Relaxed structures: P3221 SiO2(10-11) on P-4m2 InGaAs2(100) [zincblende (110)]

3 cells of SiO2(10-11) on 4 of InGaAs2(100), with [2-1-1-3] along [011]; the film is strained by −0.3% and −1.8% in the plane and +0.3% along its normal. The learned potential PET-MAD placed the film on the substrate, for up to three pairs of terminations. DFT then relaxed up to 6 Å on each side of the interface, with the rest of the substrate held and the rest of the film rigid, and the same atoms of each slab alone.

The interface (48 As, 24 Ga, 24 In, 108 O and 54 Si atoms), relaxed in r2SCAN+rVV10:
258
Lattice="4.1287 5.929 0 -12.3861 5.929 0 0 0 57.6" pbc="T T F"
As -6.199 4.101 7.067
As -2.07 4.101 7.067
As 2.059 4.101 7.067
As -6.199 10.031 7.067
In -8.263 5.509 7.706
In -4.135 5.509 7.706
In -0.006 5.509 7.706
In -8.263 11.438 7.706
As 0 1.605 9.314
Ga -6.192 2.978 9.267
Ga -2.063 2.978 9.267
Ga 2.066 2.978 9.267
As -8.257 7.534 9.314
As -4.128 7.534 9.314
As 0 7.534 9.314
Ga -6.192 8.907 9.267
As -6.192 4.307 11.383
As -2.064 4.307 11.383
As 2.065 4.307 11.383
In -8.256 5.923 11.406
In -4.128 5.923 11.406
In 0.001 5.923 11.406
As -6.192 10.236 11.383
In -8.256 11.852 11.406
As 0 1.602 13.455
Ga -6.193 2.964 13.455
Ga -2.064 2.965 13.455
Ga 2.064 2.965 13.455
As -8.257 7.531 13.455
As -4.129 7.531 13.455
As 0 7.531 13.455
Ga -6.193 8.893 13.455
In 0 0 15.519
As -6.193 4.327 15.519
As -2.064 4.327 15.519
As 2.064 4.327 15.519
In -8.257 5.929 15.519
In -4.129 5.929 15.519
In 0 5.929 15.519
As -6.193 10.256 15.519
As 0 1.602 17.584
Ga -6.193 2.964 17.584
Ga -2.064 2.965 17.584
Ga 2.064 2.965 17.584
As -8.257 7.531 17.584
As -4.129 7.531 17.584
As 0 7.531 17.584
Ga -6.193 8.893 17.584
In 0 0 19.648
As -6.193 4.327 19.648
As -2.064 4.327 19.648
As 2.064 4.327 19.648
In -8.257 5.929 19.648
In -4.129 5.929 19.648
In 0 5.929 19.648
As -6.193 10.256 19.648
As 0 1.602 21.713
Ga -6.193 2.964 21.713
Ga -2.064 2.965 21.713
Ga 2.064 2.965 21.713
As -8.257 7.531 21.713
As -4.129 7.531 21.713
As 0 7.531 21.713
Ga -6.193 8.893 21.713
In 0 0 23.777
As -6.193 4.327 23.777
As -2.064 4.327 23.777
As 2.064 4.327 23.777
In -8.257 5.929 23.777
In -4.129 5.929 23.777
In 0 5.929 23.777
As -6.193 10.256 23.777
Ga -2.03 2.937 25.822
Ga 2.057 2.966 25.82
As -4.162 7.532 25.808
Ga -2.078 8.842 25.751
As 0.021 1.562 25.897
As -8.292 7.52 25.891
As 0.015 7.509 25.889
Ga -6.229 8.915 25.863
As -6.265 4.469 27.638
As -2.025 4.349 27.834
As 2.088 4.361 27.869
In -4.096 5.928 27.866
In -12.345 5.917 28.02
In -8.371 5.938 28
In 0.007 5.956 28.029
As -6.218 10.167 27.992
Ga -2.405 8.679 29.25
As -0.186 7.901 29.866
Ga -6.021 8.554 29.907
As 0.015 1.791 29.982
Ga -2.142 3.159 29.977
Ga 2.162 3.153 29.973
As -4.044 7.19 30.1
As -8.192 7.356 30.186
O -2.241 4.101 31.519
O -5.611 9.383 31.48
O 0.22 0.921 31.564
Si -0.747 7.589 32.102
O -6.484 5.082 32.215
O -2.03 6.658 32.215
Si 2.089 3.86 32.262
Si -7.706 6.164 32.274
O 0.564 6.808 32.569
O -9.083 8.786 32.632
Si -2.467 5.171 32.678
O 0.668 3.247 32.765
O -9.002 5.454 32.895
Si 0.196 1.721 32.995
O -5.143 2.988 32.974
Si -5.416 9.852 32.977
O -4.017 5.338 33.116
O 2.374 5.147 33.209
Si -5.395 4.549 33.326
O -7.201 7.275 33.343
O -1.31 1.763 33.576
Si 1.7 6.536 33.659
O -6.863 9.85 33.73
Si -7.939 8.654 33.751
O -4.402 8.983 33.943
O -1.583 4.865 33.998
O -11.221 6.932 34.054
O -5.867 4.751 34.873
O 1.028 6.56 35.118
O -8.686 8.661 35.168
Si -4.327 8.295 35.416
Si -1.616 4.256 35.48
Si -11.194 6.296 35.533
O -2.889 3.26 35.584
O -5.558 7.268 35.595
O -0.24 3.463 35.745
O -9.834 5.477 35.746
O -2.95 7.481 35.655
O -8.375 11.296 35.714
Si -5.936 5.8 36.135
Si -3.242 1.822 36.214
Si -8.766 9.84 36.274
O -1.739 5.392 36.624
O -4.396 9.367 36.625
O -7.44 5.843 36.71
O -11.211 7.429 36.682
O 2.11 3.995 36.802
O -0.619 7.81 36.751
Si 0.808 3.046 36.892
Si -8.804 4.999 36.885
Si -1.991 6.965 36.857
O -2.201 1.489 37.392
O -4.954 5.442 37.392
O -7.706 9.395 37.392
O 0.222 3.233 38.369
O -9.412 5.209 38.369
O -2.53 7.185 38.369
Si -4.983 4.771 38.857
Si 1.898 6.747 38.857
Si -7.735 8.723 38.857
O -6.284 3.821 38.971
O 0.597 5.797 38.971
O -9.037 7.773 38.971
O -3.648 3.899 39.058
O 3.233 5.876 39.058
O -6.4 7.852 39.058
Si 0.185 4.348 39.54
Si -9.448 6.324 39.54
Si -2.567 8.3 39.54
O -2.27 1.929 40.03
O -5.022 5.881 40.03
O -7.775 9.834 40.03
O -1.312 4.421 40.12
O -10.946 6.397 40.12
O -4.065 8.374 40.12
Si -2.623 3.486 40.233
Si -5.375 7.438 40.233
Si -8.127 11.391 40.233
O 1.207 3.937 40.724
O -8.426 5.913 40.724
O -1.545 7.89 40.724
O -3.25 3.704 41.701
O 3.631 5.68 41.701
O -6.003 7.657 41.701
Si 1.178 3.265 42.189
Si -8.455 5.242 42.189
Si -1.574 7.218 42.189
O -0.123 2.315 42.303
O -2.876 6.268 42.303
O -5.628 10.221 42.303
O -7.12 4.371 42.39
O -0.239 6.347 42.39
O -9.873 8.323 42.39
Si -0.535 0.866 42.872
Si -3.287 4.819 42.872
Si -6.04 8.772 42.872
O 1.139 4.376 43.361
O -8.495 6.352 43.361
O -1.613 8.329 43.361
O -4.785 4.892 43.452
O 2.096 6.869 43.452
O -7.537 8.845 43.452
Si -6.095 3.957 43.565
Si 0.786 5.933 43.565
Si -8.847 7.91 43.565
O -2.265 4.408 44.056
O -11.899 6.385 44.056
O -5.018 8.361 44.056
O -6.723 4.175 45.033
O 0.158 6.151 45.033
O -9.475 8.128 45.033
Si -2.294 3.737 45.52
Si -11.928 5.713 45.52
Si -5.046 7.689 45.52
O -3.595 2.787 45.635
O 3.286 4.763 45.635
O -6.348 6.739 45.635
O -0.895 2.957 45.68
O -3.647 6.909 45.68
O -6.4 10.862 45.68
Si -6.667 5.249 46.234
Si 0.214 7.226 46.234
Si -9.42 9.202 46.234
O 0.39 0.938 46.669
O -2.363 4.891 46.669
O -5.115 8.843 46.669
Si 0.078 2.505 46.881
O 1.488 3.303 46.913
O -8.146 5.279 46.913
Si -2.675 6.457 46.881
O -1.265 7.256 46.913
Si -5.427 10.41 46.881
O -5.481 4.794 47.249
O 1.4 6.771 47.249
O -8.234 8.747 47.249
O -0.743 2.88 48.273
O -3.495 6.833 48.273
O -6.247 10.786 48.273
O -3.601 3.445 48.668
Si -5.101 4.115 48.697
O 3.28 5.421 48.668
Si 1.781 6.091 48.697
O -6.354 7.397 48.668
Si -7.853 8.068 48.697
O -6.286 3.12 49.068
O 0.596 5.096 49.068
O -9.038 7.073 49.068
Si -2.19 2.927 49.263
Si -4.942 6.88 49.263
Si -7.694 10.833 49.263
O -2.327 1.403 49.734
O -5.08 5.355 49.734
O -7.832 9.308 49.734
Si 0.148 3.781 49.888
Si -9.486 5.757 49.888
Si -2.605 7.733 49.888
O -1.444 3.885 50.315
O -11.078 5.861 50.315
O -4.197 7.838 50.315
O 1.191 2.883 50.528
O -8.443 4.86 50.528
O -1.562 6.836 50.528

The strained slab of P3221 SiO2(10-11) alone (108 O and 54 Si atoms), relaxed in r2SCAN+rVV10:
162
Lattice="4.1287 5.929 0 -12.3861 5.929 0 0 0 33.6" pbc="T T F"
O -4.181 5.03 6.62
Si -3.873 5.603 7.989
O -4.925 9.678 8.079
O 0.325 2.047 8.233
O -7.25 11.17 8.187
O -2.431 6.361 8.316
Si 0.059 0.447 8.505
O -4.875 6.886 8.509
O 0.169 6.04 8.817
Si -5.403 8.308 8.823
O -6.572 4.041 8.896
O -9.484 8.038 8.885
O 2.711 6.19 9.053
Si -8.075 4.41 9.184
O -6.941 8.249 9.196
O -4.033 4.527 9.3
Si 1.411 2.475 9.355
Si -1.285 6.468 9.384
Si -5.279 3.699 9.832
Si 1.392 5.626 9.762
O -8.218 5.91 9.758
Si -8.252 7.565 9.795
O 1.412 3.99 9.891
O -1.07 8.005 9.95
O -4.533 8.978 10.278
O -11.399 7.176 10.438
O -1.557 5.344 10.561
O 1.274 6.342 11.228
O -5.73 4.3 11.31
O -8.458 8.199 11.292
O -2.839 3.106 11.608
O -5.595 7.013 11.612
O -8.339 10.928 11.584
Si -1.7 4.27 11.745
Si -11.368 6.19 11.746
Si -4.437 8.133 11.744
O -9.935 5.482 11.947
O -0.315 3.464 11.975
O -3.028 7.423 11.965
Si -3.154 1.639 12.253
Si -5.931 5.558 12.286
Si -8.685 9.485 12.271
O 2.169 3.532 12.769
O -7.469 5.605 12.784
O -0.553 7.492 12.782
O -4.678 9.236 12.882
O 0.771 1.258 12.989
O -1.97 5.208 13.046
Si 0.715 2.881 13.063
Si -8.901 4.916 13.05
Si -1.99 6.824 13.073
O -2.202 1.489 13.568
O -4.954 5.442 13.568
O -7.707 9.395 13.568
O 0.222 3.232 14.545
O -9.412 5.209 14.545
O -2.531 7.185 14.545
Si -4.983 4.77 15.033
Si 1.898 6.747 15.033
Si -7.736 8.723 15.033
O -6.285 3.82 15.147
O 0.597 5.797 15.147
O -9.037 7.773 15.147
O -3.648 3.899 15.234
O 3.233 5.876 15.234
O -6.401 7.852 15.234
Si 0.185 4.348 15.716
Si -9.449 6.324 15.716
Si -2.567 8.3 15.716
O -2.27 1.928 16.205
O -5.022 5.881 16.205
O -7.775 9.834 16.205
O -1.313 4.421 16.296
O -10.946 6.397 16.296
O -4.065 8.374 16.296
Si -2.623 3.485 16.409
Si -5.375 7.438 16.409
Si -8.128 11.391 16.409
O 1.207 3.937 16.9
O -8.427 5.913 16.9
O -1.546 7.89 16.9
O -3.251 3.704 17.877
O 3.631 5.68 17.877
O -6.003 7.656 17.877
Si 1.178 3.265 18.364
Si -8.456 5.242 18.364
Si -1.574 7.218 18.364
O -0.123 2.315 18.479
O -2.876 6.268 18.479
O -5.628 10.221 18.479
O -7.12 4.37 18.566
O -0.239 6.347 18.566
O -9.873 8.323 18.566
Si -0.535 0.866 19.047
Si -3.287 4.819 19.047
Si -6.04 8.772 19.047
O 1.139 4.376 19.537
O -8.495 6.352 19.537
O -1.614 8.329 19.537
O -4.785 4.892 19.628
O 2.096 6.869 19.628
O -7.538 8.845 19.628
Si -6.095 3.957 19.741
Si 0.786 5.933 19.741
Si -8.848 7.91 19.741
O -2.265 4.408 20.231
O -11.899 6.384 20.231
O -5.018 8.361 20.231
O -6.723 4.175 21.209
O 0.158 6.151 21.209
O -9.476 8.128 21.209
Si -2.294 3.737 21.696
Si -11.928 5.713 21.696
Si -5.047 7.689 21.696
O -3.596 2.787 21.81
O 3.285 4.763 21.81
O -6.348 6.739 21.81
O -0.895 2.957 21.856
O -3.647 6.909 21.856
O -6.4 10.862 21.856
Si -6.668 5.249 22.41
Si 0.213 7.226 22.41
Si -9.42 9.202 22.41
O 0.389 0.938 22.845
O -2.363 4.891 22.845
O -5.115 8.843 22.845
Si 0.077 2.504 23.057
O 1.488 3.303 23.088
O -8.146 5.279 23.088
Si -2.675 6.457 23.057
O -1.265 7.255 23.088
Si -5.427 10.41 23.057
O -5.482 4.794 23.425
O 1.399 6.771 23.425
O -8.234 8.747 23.425
O -0.743 2.88 24.449
O -3.495 6.833 24.449
O -6.248 10.786 24.449
O -3.602 3.444 24.843
O 3.28 5.421 24.843
O -6.354 7.397 24.843
Si -5.101 4.115 24.873
Si 1.78 6.091 24.873
Si -7.853 8.068 24.873
O -6.286 3.12 25.244
O 0.595 5.096 25.244
O -9.038 7.073 25.244
Si -2.19 2.927 25.438
Si -4.942 6.88 25.438
Si -7.695 10.832 25.438
O -2.328 1.403 25.91
O -5.08 5.355 25.91
O -7.833 9.308 25.91
Si 0.148 3.781 26.064
Si -9.486 5.757 26.064
Si -2.605 7.733 26.064
O -1.445 3.885 26.491
O -11.078 5.861 26.491
O -4.197 7.837 26.491
O 1.191 2.883 26.703
O -8.443 4.86 26.703
O -1.562 6.836 26.703

The interface (48 As, 24 Ga, 24 In, 108 O and 54 Si atoms), relaxed in r2SCAN+rVV10:
258
Lattice="4.1287 5.929 0 -12.3861 5.929 0 0 0 57.6" pbc="T T F"
As -0.004 1.472 6.99
As -8.261 7.401 6.99
As -4.133 7.401 6.99
As -0.004 7.401 6.99
Ga -2.068 2.571 7.759
Ga -10.325 8.5 7.759
Ga -6.197 8.5 7.759
Ga -2.068 8.5 7.759
In 0.001 0.029 9.225
In -8.256 5.958 9.225
In -4.128 5.958 9.225
In 0.001 5.958 9.225
As -6.194 4.345 9.42
As -2.065 4.346 9.42
As 2.063 4.345 9.42
As -6.194 10.274 9.42
As 0.002 1.565 11.396
As -8.255 7.494 11.396
As -4.127 7.494 11.396
As 0.002 7.494 11.396
Ga -2.063 2.944 11.461
Ga -10.32 8.873 11.461
Ga -6.191 8.873 11.461
Ga -2.063 8.873 11.461
In 0 0 13.497
As -6.193 4.327 13.497
As -2.064 4.327 13.497
As 2.064 4.327 13.497
In -8.257 5.929 13.497
In -4.129 5.929 13.497
In 0 5.929 13.497
As -6.193 10.256 13.497
As 0 1.602 15.561
Ga -6.193 2.964 15.561
Ga -2.064 2.965 15.561
Ga 2.064 2.965 15.561
As -8.257 7.531 15.561
As -4.129 7.531 15.561
As 0 7.531 15.561
Ga -6.193 8.893 15.561
In 0 0 17.626
As -6.193 4.327 17.626
As -2.064 4.327 17.626
As 2.064 4.327 17.626
In -8.257 5.929 17.626
In -4.129 5.929 17.626
In 0 5.929 17.626
As -6.193 10.256 17.626
As 0 1.602 19.69
Ga -6.193 2.964 19.69
Ga -2.064 2.965 19.69
Ga 2.064 2.965 19.69
As -8.257 7.531 19.69
As -4.129 7.531 19.69
As 0 7.531 19.69
Ga -6.193 8.893 19.69
In 0 0 21.754
As -6.193 4.327 21.754
As -2.064 4.327 21.754
As 2.064 4.327 21.754
In -8.257 5.929 21.754
In -4.129 5.929 21.754
In 0 5.929 21.754
As -6.193 10.256 21.754
As 0 1.602 23.819
Ga -6.193 2.964 23.819
Ga -2.064 2.965 23.819
Ga 2.064 2.965 23.819
As -8.257 7.531 23.819
As -4.129 7.531 23.819
As 0 7.531 23.819
Ga -6.193 8.893 23.819
As -6.219 4.386 25.806
In -0.017 0.026 25.919
As -2.023 4.276 25.948
As 2.07 4.303 25.928
In -4.084 5.889 25.851
In 0.024 5.907 25.867
In -8.305 5.964 25.897
As -6.217 10.263 25.854
As -0.029 7.602 27.85
Ga -6.197 8.771 27.8
Ga -6.167 3.115 27.885
As -4.069 7.565 27.857
Ga -2.036 2.865 28.03
As -8.326 7.557 27.968
As 0.018 1.494 28.098
Ga 1.975 2.991 28.051
In -4.267 5.666 29.575
In -8.064 5.741 29.79
As -6.01 10.014 29.844
As 1.977 4.651 29.976
In -0.198 6.231 30.015
As -6.144 4.046 30.092
As -2.053 4.395 30.097
In -8.003 11.69 30.174
O -0.714 7.515 31.542
O 1.702 3.945 31.604
O -8.133 6.596 31.675
Si -5.554 9.232 32.08
O -3.957 5.754 32.329
Si 0.051 0.917 32.44
Si -2.667 4.747 32.368
O -1.249 1.907 32.484
O -8.317 4.045 32.462
O -6.836 10.007 32.643
O -5.436 7.773 32.758
Si -7.928 5.577 32.88
O -10.998 7.626 32.87
Si 1.825 3.23 33.041
O -1.429 5.499 33.048
Si -0.843 7.022 33.058
O -3.065 3.508 33.301
O -6.382 5.425 33.37
Si -5.066 6.332 33.402
O 3.876 5.769 33.63
Si -2.334 2.113 33.671
O 0.651 6.91 33.703
O -9.065 9.136 33.652
Si -7.899 10.224 33.825
O -1.791 7.917 34.04
O 0.85 3.948 34.113
O -8.846 5.932 34.158
O -4.51 6.29 34.937
O -1.628 2.119 35.117
O -7.122 10.066 35.209
Si -1.857 8.617 35.504
O -4.777 3.751 35.601
Si 0.816 4.581 35.595
Si -8.813 6.572 35.619
O -0.512 5.454 35.803
O 2.133 5.482 35.833
O -10.139 7.454 35.83
O -7.487 7.492 35.77
O -3.266 9.376 35.752
Si -4.41 5.206 36.181
Si -1.592 1.028 36.324
Si -7.077 8.933 36.355
O 0.778 3.451 36.748
O -2.905 5.189 36.744
O -1.715 7.552 36.717
O -8.788 5.428 36.757
O -0.092 0.951 36.892
O -5.567 8.845 36.893
Si -4.268 9.81 36.95
Si 1.193 1.921 36.977
Si -1.51 5.971 36.953
O -2.628 1.517 37.462
O -5.38 5.47 37.462
O -8.133 9.422 37.462
O -0.923 5.703 38.439
O -10.556 7.679 38.439
O -3.675 9.656 38.439
Si -2.599 2.188 38.927
Si -5.351 6.141 38.927
Si -8.104 10.094 38.927
O -1.298 3.138 39.041
O -4.05 7.091 39.041
O -6.803 11.044 39.041
O -3.934 3.06 39.128
O 2.947 5.036 39.128
O -6.686 7.012 39.128
Si -0.886 4.588 39.61
Si -10.52 6.564 39.61
Si -3.638 8.54 39.61
O -5.312 5.03 40.1
O 1.569 7.007 40.1
O -8.065 8.983 40.1
O 0.612 4.514 40.19
O -9.022 6.491 40.19
O -2.141 8.467 40.19
Si -4.959 3.473 40.303
Si 1.922 5.45 40.303
Si -7.712 7.426 40.303
O -1.908 4.998 40.794
O -11.542 6.975 40.794
O -4.66 8.951 40.794
O -4.332 3.255 41.771
O 2.55 5.232 41.771
O -7.084 7.208 41.771
Si 0.873 1.717 42.259
Si -1.879 5.67 42.259
Si -4.631 9.623 42.259
O -7.459 4.644 42.373
O -0.578 6.62 42.373
O -10.211 8.596 42.373
O -0.462 2.588 42.46
O -3.214 6.541 42.46
O -5.967 10.494 42.46
Si -4.295 2.14 42.942
Si 2.587 4.116 42.942
Si -7.047 6.093 42.942
O -1.84 4.559 43.432
O -11.473 6.536 43.432
O -4.592 8.512 43.432
O -2.797 2.067 43.522
O -5.55 6.019 43.522
O -8.302 9.972 43.522
Si -1.487 3.002 43.635
Si -4.239 6.955 43.635
Si -6.992 10.908 43.635
O -5.317 2.551 44.126
O 1.564 4.527 44.126
O -8.069 6.503 44.126
O -0.859 2.784 45.103
O -3.612 6.737 45.103
O -6.364 10.689 45.103
Si -5.288 3.222 45.591
Si 1.593 5.199 45.591
Si -8.04 7.175 45.591
O -3.986 4.172 45.705
O 2.895 6.149 45.705
O -6.739 8.125 45.705
O -6.687 4.002 45.751
O 0.194 5.979 45.751
O -9.44 7.955 45.751
Si -0.914 1.71 46.304
Si -3.667 5.662 46.304
Si -6.419 9.615 46.304
O 1.662 4.045 46.739
O -7.972 6.021 46.739
O -1.09 7.997 46.739
O 0.564 1.68 46.983
Si -7.66 4.455 46.951
O -2.188 5.633 46.983
Si -0.779 6.431 46.951
Si -10.412 8.407 46.951
O -4.941 9.585 46.983
O -2.1 2.165 47.32
O -4.853 6.117 47.32
O -7.605 10.07 47.32
O -6.839 4.079 48.343
O 0.042 6.055 48.343
O -9.592 8.031 48.343
O -3.981 3.515 48.738
O 2.901 5.491 48.738
O -6.733 7.467 48.738
Si -2.481 2.844 48.767
Si -5.234 6.797 48.767
Si -7.986 10.75 48.767
O -1.296 3.839 49.138
O -10.93 5.815 49.138
O -4.049 7.792 49.138
Si -5.392 4.032 49.333
Si 1.489 6.008 49.333
Si -8.145 7.985 49.333
O -2.502 1.604 49.804
O -5.254 5.556 49.804
O -8.007 9.509 49.804
Si -0.849 5.155 49.958
Si -10.482 7.131 49.958
Si -3.601 9.107 49.958
O -6.137 3.074 50.385
O 0.744 5.051 50.385
O -8.89 7.027 50.385
O 0.861 2.099 50.598
O -1.892 6.052 50.598
O -4.644 10.005 50.598

The interface (48 As, 24 Ga, 24 In, 108 O and 54 Si atoms), relaxed in r2SCAN+rVV10:
258
Lattice="4.1287 5.929 0 -12.3861 5.929 0 0 0 57.6" pbc="T T F"
As -6.199 4.101 6.529
As -2.07 4.101 6.529
As 2.059 4.101 6.529
As -6.199 10.031 6.529
In -8.263 5.509 7.167
In -4.135 5.509 7.167
In -0.006 5.509 7.167
In -8.263 11.438 7.167
Ga -6.192 2.978 8.729
Ga -2.063 2.978 8.729
Ga 2.066 2.978 8.729
Ga -6.192 8.907 8.729
As 0 1.605 8.775
As -8.257 7.534 8.775
As -4.128 7.534 8.775
As 0 7.534 8.775
As -6.192 4.307 10.844
As -2.064 4.307 10.844
As 2.065 4.307 10.844
As -6.192 10.236 10.844
In -8.256 5.923 10.867
In -4.128 5.923 10.867
In 0.001 5.923 10.867
In -8.256 11.852 10.867
As 0 1.602 12.917
Ga -6.193 2.964 12.917
Ga -2.064 2.965 12.917
Ga 2.064 2.965 12.917
As -8.257 7.531 12.917
As -4.129 7.531 12.917
As 0 7.531 12.917
Ga -6.193 8.893 12.917
In 0 0 14.981
As -6.193 4.327 14.981
As -2.064 4.327 14.981
As 2.064 4.327 14.981
In -8.257 5.929 14.981
In -4.129 5.929 14.981
In 0 5.929 14.981
As -6.193 10.256 14.981
As 0 1.602 17.045
Ga -6.193 2.964 17.045
Ga -2.064 2.965 17.045
Ga 2.064 2.965 17.045
As -8.257 7.531 17.045
As -4.129 7.531 17.045
As 0 7.531 17.045
Ga -6.193 8.893 17.045
In 0 0 19.11
As -6.193 4.327 19.11
As -2.064 4.327 19.11
As 2.064 4.327 19.11
In -8.257 5.929 19.11
In -4.129 5.929 19.11
In 0 5.929 19.11
As -6.193 10.256 19.11
As 0 1.602 21.174
Ga -6.193 2.964 21.174
Ga -2.064 2.965 21.174
Ga 2.064 2.965 21.174
As -8.257 7.531 21.174
As -4.129 7.531 21.174
As 0 7.531 21.174
Ga -6.193 8.893 21.174
In 0 0 23.238
As -6.193 4.327 23.238
As -2.064 4.327 23.238
As 2.064 4.327 23.238
In -8.257 5.929 23.238
In -4.129 5.929 23.238
In 0 5.929 23.238
As -6.193 10.256 23.238
Ga -2.054 2.918 25.237
As -4.155 7.537 25.25
Ga -6.242 8.862 25.226
As 0.033 1.63 25.266
Ga -2.077 8.861 25.254
As -8.29 7.466 25.425
As 0 7.478 25.434
Ga -10.289 8.937 25.362
As -2.005 4.327 27.214
As -6.218 4.391 27.237
As -6.268 10.201 27.232
In 0.03 0.059 27.33
In -4.062 5.885 27.252
As 2.106 4.402 27.53
In -8.367 5.865 27.595
In -0.005 5.992 27.695
Ga -2.286 8.64 28.936
Ga -6.111 8.498 28.976
As 0.077 1.894 29.245
Ga -2.161 3.173 29.348
As -4.114 7.214 29.424
Ga 2.242 3.252 29.737
As -8.206 7.394 29.769
As -0.143 7.837 29.853
O -2.275 4.66 30.408
O -5.917 9.637 30.358
O 0.161 0.667 30.602
O -7.822 4.633 31.46
Si -5.135 9.829 31.701
Si -7.508 6.183 31.819
Si -2.291 5.223 31.888
Si 0.376 1.363 32.046
O -0.694 2.581 32.145
O -5.919 6.269 32.084
Si 2.322 3.535 32.19
O -3.323 6.428 32.171
O -0.827 5.83 32.25
Si -0.353 7.357 32.252
O -10.533 7.894 32.289
O -10.237 4.936 32.47
O -4.843 8.56 32.683
O -8.501 9.564 32.684
O -2.974 1.473 32.83
Si -4.672 6.966 32.855
O -2.636 4.082 32.987
O 0.021 0.282 33.181
Si -1.929 2.662 33.181
O -8.24 6.519 33.222
Si -7.492 10.707 33.248
O 1.407 4.303 33.307
O -1.294 8.237 33.264
O -4.592 6.581 34.431
O -1.375 2.461 34.664
O -7.024 10.417 34.736
Si -5.527 2.807 34.821
Si -8.353 6.743 34.811
Si 1.214 4.715 34.861
O -4.505 4.027 34.988
O -7.186 7.791 35.148
O -0.252 5.296 35.184
O 2.366 5.776 35.2
O -9.809 7.288 35.22
O -2.909 9.138 35.221
Si -4.205 5.492 35.566
Si -1.321 1.272 35.754
O -8.108 5.462 35.751
Si -6.823 9.214 35.759
O 1.377 3.51 35.907
O -0.981 7.628 35.911
O -2.671 5.596 36.053
O 0.182 1.159 36.301
Si -8.009 3.956 36.277
Si -1.146 6.074 36.282
Si -10.816 7.911 36.31
O -5.309 9.141 36.272
O -2.393 1.705 36.874
O -5.146 5.658 36.874
O -7.898 9.61 36.874
O -7.569 3.915 37.852
O -0.688 5.891 37.852
O -10.322 7.867 37.852
Si -2.364 2.377 38.34
Si -5.117 6.329 38.34
Si -7.869 10.282 38.34
O -3.7 3.248 38.541
O -1.063 3.327 38.453
O 3.182 5.224 38.541
O -10.697 5.303 38.453
O -6.452 7.201 38.541
O -3.815 7.279 38.453
Si -0.651 4.776 39.022
Si -10.285 6.752 39.022
Si -3.404 8.729 39.022
O -2.325 1.266 39.512
O -5.078 5.219 39.512
O -7.83 9.171 39.512
O 0.846 4.702 39.603
O -8.787 6.679 39.603
O -1.906 8.655 39.603
Si -4.725 3.662 39.716
Si 2.156 5.638 39.716
Si -7.477 7.614 39.716
O -1.673 5.187 40.206
O -11.307 7.163 40.206
O -4.426 9.139 40.206
O -4.097 3.443 41.184
O 2.784 5.42 41.184
O -6.849 7.396 41.184
Si 1.108 1.905 41.671
Si -1.645 5.858 41.671
Si -4.397 9.811 41.671
O -7.224 4.832 41.785
O -0.343 6.808 41.785
O -9.977 8.784 41.785
O -0.227 2.777 41.872
O -9.861 4.753 41.872
O -2.979 6.729 41.872
Si -4.06 2.328 42.354
Si 2.821 4.305 42.354
Si -6.812 6.281 42.354
O -1.605 4.747 42.844
O -11.239 6.724 42.844
O -4.358 8.7 42.844
O -2.562 2.255 42.934
O -5.315 6.207 42.934
O -8.067 10.16 42.934
Si -1.252 3.19 43.047
Si -4.005 7.143 43.047
Si -6.757 11.096 43.047
O -5.082 2.739 43.538
O 1.799 4.715 43.538
O -7.835 6.692 43.538
O -0.625 2.972 44.515
O -10.258 4.948 44.515
O -3.377 6.925 44.515
Si -5.053 3.41 45.003
Si 1.828 5.387 45.003
Si -7.806 7.363 45.003
O -3.752 4.361 45.117
O 3.129 6.337 45.117
O -6.504 8.313 45.117
O -6.387 4.304 45.188
O 0.494 6.28 45.188
O -9.14 8.256 45.188
Si -0.613 1.865 45.687
Si -3.365 5.817 45.687
Si -6.118 9.77 45.687
O 1.813 4.289 46.234
O -7.821 6.265 46.234
O -0.94 8.241 46.234
O 0.898 1.784 46.254
Si -7.44 4.686 46.334
O -1.854 5.737 46.254
Si -0.559 6.663 46.334
Si -10.192 8.639 46.334
O -4.607 9.689 46.254
O -1.639 2.329 46.824
O -4.392 6.282 46.824
O -7.144 10.234 46.824
O -6.757 4.41 47.8
O 0.124 6.386 47.8
O -9.509 8.363 47.8
Si -1.708 2.938 48.327
Si -4.461 6.89 48.327
Si -7.213 10.843 48.327
O -2.982 3.9 48.378
O 3.899 5.876 48.378
O -5.735 7.852 48.378
O -0.293 3.816 48.517
O -9.927 5.792 48.517
O -3.046 7.768 48.517
Si -6.327 3.141 48.648
Si 0.554 5.118 48.648
Si -9.08 7.094 48.648
O -1.728 1.78 49.407
O -4.48 5.733 49.407
O -7.232 9.685 49.407
O -5.151 3.242 49.645
O 1.731 5.219 49.645
O -7.903 7.195 49.645
Si -3.778 4.306 49.801
Si 3.103 6.282 49.801
Si -6.531 8.259 49.801
O -0.192 0.2 51.067
O -2.945 4.152 51.067
O -5.697 8.105 51.067
